Relaxed structures from a DFT study of C on O's site next to Mo on In's site in In2O3 (Ia-3)

They can include metastable forms, forms that only their symmetry keeps from distorting, and reference structures, such as a clean host or a free molecule. Many lattices were held, and may come from another functional. Learned potentials proposed many of the starting structures, and made any amorphous part.

A supercell with the defect (1 C, 31 In, 1 Mo and 47 O atoms, charge +1), relaxed in r2SCAN:
80
Lattice="0 10.157 0 0 0 -10.157 -10.157 0 0" pbc="T T T"
In -2.559 7.283 -10.148
In -7.612 7.946 -10.139
In -0.002 10.155 -10.146
O -6.51 1.337 -9.195
O -3.651 3.735 -9.197
O -8.741 6.4 -9.166
O -1.435 8.803 -9.165
O -0.968 1.417 -8.823
O -9.186 3.639 -8.822
O -1.344 6.047 -8.787
O -4.112 6.501 -8.818
O -6.05 8.729 -8.827
O -3.74 0.967 -8.735
O -6.419 4.109 -8.731
O -8.822 9.181 -8.689
In -5.08 2.537 -7.97
In -0.002 7.613 -7.95
In -7.265 0.008 -7.618
In -2.207 -0.001 -7.617
In -7.964 5.063 -7.612
In -2.893 5.07 -7.633
In -0.005 2.543 -7.278
In -5.081 7.617 -7.283
O -8.805 0.995 -6.516
O -1.352 4.106 -6.527
O -6.437 6.055 -6.504
O -3.728 9.171 -6.498
O -6.039 1.432 -6.418
O -4.119 3.643 -6.422
O -9.195 6.501 -6.381
O -0.981 8.724 -6.379
O -3.68 6.397 -6.061
O -1.42 1.321 -6.035
O -8.755 3.766 -6.017
O -6.483 8.834 -6.045
In -5.05 0.009 -5.088
In -7.616 2.211 -5.089
In -2.547 2.877 -5.093
In -5.103 5.066 -5.091
In -0.044 5.102 -5.085
In -7.611 7.304 -5.109
In -2.542 7.904 -5.094
In -10.129 10.154 -5.122
O -8.767 8.795 -4.162
O -3.62 1.318 -4.097
O -6.546 3.768 -4.094
O -1.457 6.39 -4.128
O -9.198 1.4 -3.752
O -0.961 3.646 -3.757
O -6.408 0.977 -3.672
O -3.764 4.094 -3.666
O -6.092 6.52 -3.743
O -4.034 8.727 -3.733
O -8.933 6.254 -3.466
O -1.19 9.012 -3.479
In -5.087 2.539 -2.878
Mo -10.102 7.691 -2.757
In -7.952 0.012 -2.577
In -2.214 5.059 -2.58
In -7.274 5.114 -2.509
In -2.877 10.154 -2.513
In 0 2.539 -2.208
In -5.072 7.621 -2.201
O -0.931 6.533 -1.494
O -6.437 9.193 -1.45
O -1.35 0.986 -1.438
O -8.817 4.122 -1.444
O -3.701 6.057 -1.425
C -9.313 8.548 -1.413
O -4.117 1.427 -1.339
O -6.049 3.66 -1.34
O -8.733 1.333 -0.988
O -1.419 3.765 -0.981
O -6.467 6.425 -0.954
O -3.663 8.82 -0.963
In -5.09 0.008 -0.005
In -2.539 2.203 -0.004
In -7.613 2.879 -0.006
In -10.147 5.067 -0.003
In -5.069 5.071 0

A supercell with the defect (1 C, 31 In, 1 Mo and 47 O atoms, charge +1), relaxed in HSE06:
80
Lattice="0 10.157 0 0 0 -10.157 -10.157 0 0" pbc="T T T"
In -5.067 5.07 -10.155
In -0.005 0 -10.144
In -2.56 7.286 -10.15
In -7.61 7.939 -10.136
O -6.511 1.336 -9.188
O -3.65 3.737 -9.19
O -8.741 6.397 -9.161
O -1.437 8.805 -9.162
O -0.977 1.416 -8.823
O -9.179 3.638 -8.823
O -1.343 6.053 -8.796
O -4.107 6.5 -8.818
O -6.057 8.729 -8.827
O -3.743 0.973 -8.735
O -6.418 4.101 -8.729
O -8.825 9.176 -8.691
In -5.08 2.536 -7.966
In -0.003 7.613 -7.949
In -7.268 0.008 -7.618
In -2.211 -0.001 -7.616
In -7.962 5.062 -7.609
In -2.891 5.07 -7.634
In -0.005 2.543 -7.282
In -5.082 7.616 -7.284
O -8.805 1.002 -6.517
O -1.353 4.099 -6.533
O -6.438 6.06 -6.5
O -3.729 9.167 -6.496
O -6.046 1.432 -6.416
O -4.113 3.643 -6.418
O -9.19 6.503 -6.379
O -0.987 8.723 -6.377
O -3.686 6.397 -6.069
O -1.416 1.319 -6.041
O -8.76 3.768 -6.023
O -6.481 8.835 -6.05
In -5.047 0.012 -5.089
In -7.615 2.217 -5.09
In -2.546 2.873 -5.092
In -5.104 5.065 -5.09
In -0.053 5.105 -5.092
In -7.61 7.308 -5.105
In -2.544 7.899 -5.094
In -10.122 10.153 -5.127
O -8.762 8.803 -4.154
O -3.615 1.316 -4.089
O -6.547 3.772 -4.087
O -1.467 6.379 -4.138
O -9.188 1.4 -3.755
O -0.966 3.646 -3.759
O -6.4 0.989 -3.676
O -3.765 4.089 -3.666
O -6.096 6.519 -3.741
O -4.029 8.728 -3.733
O -8.933 6.269 -3.461
O -1.182 9.002 -3.47
In -5.083 2.543 -2.874
Mo -10.096 7.697 -2.75
In -7.942 0.02 -2.583
In -2.214 5.063 -2.582
In -7.276 5.115 -2.506
In -2.876 10.151 -2.509
In -0.001 2.537 -2.213
In -5.072 7.621 -2.202
O -0.934 6.539 -1.503
O -6.445 9.187 -1.451
O -1.35 0.991 -1.436
O -8.817 4.113 -1.444
O -3.701 6.062 -1.422
C -9.318 8.532 -1.413
O -4.113 1.426 -1.336
O -6.054 3.66 -1.337
O -8.733 1.324 -0.995
O -1.416 3.767 -0.988
O -6.461 6.422 -0.957
O -3.671 8.82 -0.967
In -5.094 0.01 -0.004
In -2.54 2.206 -0.005
In -7.613 2.874 -0.005
In -10.145 5.065 -0.005

A supercell with the defect (1 C, 31 In, 1 Mo and 47 O atoms, charge +1), relaxed in PBEsol:
80
Lattice="0 10.157 0 0 0 -10.157 -10.157 0 0" pbc="T T T"
In 0 10.147 -10.153
In -2.558 7.283 -10.146
In -7.622 7.949 -10.146
O -6.509 1.337 -9.192
O -3.652 3.734 -9.195
O -8.742 6.399 -9.163
O -1.436 8.801 -9.163
O -0.969 1.409 -8.826
O -9.183 3.64 -8.821
O -1.345 6.047 -8.789
O -4.109 6.498 -8.816
O -6.056 8.729 -8.83
O -3.741 0.969 -8.739
O -6.42 4.105 -8.732
O -8.824 9.177 -8.681
In -5.081 2.535 -7.971
In -0.002 7.612 -7.95
In -7.264 0.007 -7.619
In -7.965 5.06 -7.61
In -2.894 5.068 -7.634
In -2.208 10.155 -7.62
In -0.006 2.542 -7.281
In -5.081 7.618 -7.285
O -8.803 1.001 -6.517
O -1.354 4.103 -6.526
O -6.436 6.056 -6.502
O -3.728 9.169 -6.496
O -6.042 1.431 -6.417
O -4.117 3.645 -6.421
O -9.192 6.497 -6.38
O -0.987 8.724 -6.38
O -3.681 6.396 -6.061
O -1.418 1.321 -6.04
O -8.759 3.765 -6.016
O -6.477 8.834 -6.049
In -5.049 0.011 -5.087
In -7.617 2.209 -5.087
In -2.548 2.876 -5.092
In -5.105 5.064 -5.09
In -0.048 5.104 -5.088
In -7.608 7.305 -5.112
In -2.543 7.905 -5.096
In -10.123 10.152 -5.131
O -8.773 8.788 -4.167
O -3.621 1.32 -4.092
O -6.547 3.768 -4.088
O -1.442 6.406 -4.112
O -9.199 1.394 -3.754
O -0.963 3.652 -3.757
O -6.413 0.977 -3.674
O -3.763 4.093 -3.668
O -6.097 6.519 -3.743
O -4.026 8.73 -3.733
O -8.939 6.265 -3.457
O -1.18 9.006 -3.474
In -5.09 2.538 -2.877
Mo -10.105 7.688 -2.763
In -7.961 0.003 -2.576
In -2.212 5.059 -2.576
In -7.273 5.118 -2.506
In -2.877 10.154 -2.511
In -10.155 2.538 -2.21
In -5.071 7.623 -2.201
O -0.925 6.54 -1.495
O -6.436 9.191 -1.454
O -1.351 0.99 -1.439
O -8.818 4.124 -1.445
O -3.698 6.06 -1.422
C -9.309 8.558 -1.406
O -4.116 1.425 -1.339
O -6.051 3.663 -1.34
O -8.734 1.338 -0.992
O -1.415 3.765 -0.984
O -6.461 6.427 -0.955
O -3.665 8.819 -0.966
In -5.093 0.008 -0.006
In -2.538 2.201 -0.005
In -7.613 2.879 -0.007
In -10.145 5.067 -0.003
In -5.068 5.071 0.001

A supercell with the defect (1 C, 31 In, 1 Mo and 47 O atoms, charge +1), relaxed in RPBE:
80
Lattice="0 10.157 0 0 0 -10.157 -10.157 0 0" pbc="T T T"
In -2.556 7.28 -10.15
In -10.151 10.147 -10.153
In -7.62 7.952 -10.145
O -6.52 1.332 -9.197
O -3.64 3.739 -9.199
O -8.732 6.394 -9.17
O -1.442 8.807 -9.173
O -0.963 1.421 -8.83
O -9.188 3.629 -8.827
O -1.34 6.043 -8.777
O -4.113 6.509 -8.823
O -6.05 8.72 -8.835
O -3.746 0.963 -8.729
O -6.414 4.11 -8.723
O -8.829 9.181 -8.673
In -5.08 2.535 -7.974
In -0.003 7.609 -7.951
In -7.263 0.008 -7.618
In -7.967 5.058 -7.611
In -2.895 5.07 -7.632
In -2.205 10.155 -7.622
In -0.007 2.543 -7.277
In -5.081 7.618 -7.284
O -8.811 0.995 -6.526
O -1.346 4.112 -6.533
O -6.431 6.052 -6.516
O -3.732 9.173 -6.508
O -6.037 1.442 -6.412
O -4.122 3.634 -6.417
O -9.196 6.508 -6.376
O -0.982 8.713 -6.377
O -3.671 6.39 -6.056
O -1.432 1.316 -6.035
O -8.749 3.771 -6.01
O -6.489 8.84 -6.043
In -5.048 0.011 -5.087
In -7.618 2.206 -5.087
In -2.548 2.88 -5.093
In -5.107 5.063 -5.091
In -0.042 5.106 -5.079
In -7.608 7.302 -5.112
In -2.542 7.907 -5.095
In -10.132 10.152 -5.124
O -8.763 8.793 -4.166
O -3.608 1.315 -4.097
O -6.56 3.773 -4.093
O -1.453 6.402 -4.112
O -9.204 1.405 -3.759
O -0.959 3.641 -3.761
O -6.407 0.971 -3.664
O -3.772 4.097 -3.658
O -6.09 6.529 -3.75
O -4.035 8.72 -3.739
O -8.94 6.253 -3.451
O -1.18 9.022 -3.469
In -5.09 2.537 -2.88
Mo -10.102 7.694 -2.755
In -7.962 0 -2.577
In -2.214 5.057 -2.577
In -7.274 5.117 -2.509
In -2.875 10.154 -2.515
In -10.155 2.537 -2.208
In -5.07 7.622 -2.201
O -8.825 4.124 -1.457
O -0.929 6.548 -1.482
O -6.43 9.193 -1.463
O -1.341 0.984 -1.447
O -3.707 6.055 -1.434
C -9.305 8.55 -1.402
O -4.117 1.436 -1.335
O -6.047 3.653 -1.336
O -8.721 1.328 -0.988
O -1.428 3.77 -0.98
O -6.473 6.422 -0.951
O -3.653 8.824 -0.963
In -5.092 0.007 -0.008
In -2.536 2.199 -0.005
In -7.613 2.88 -0.008
In -10.147 5.067 -0.004
In -5.068 5.071 0
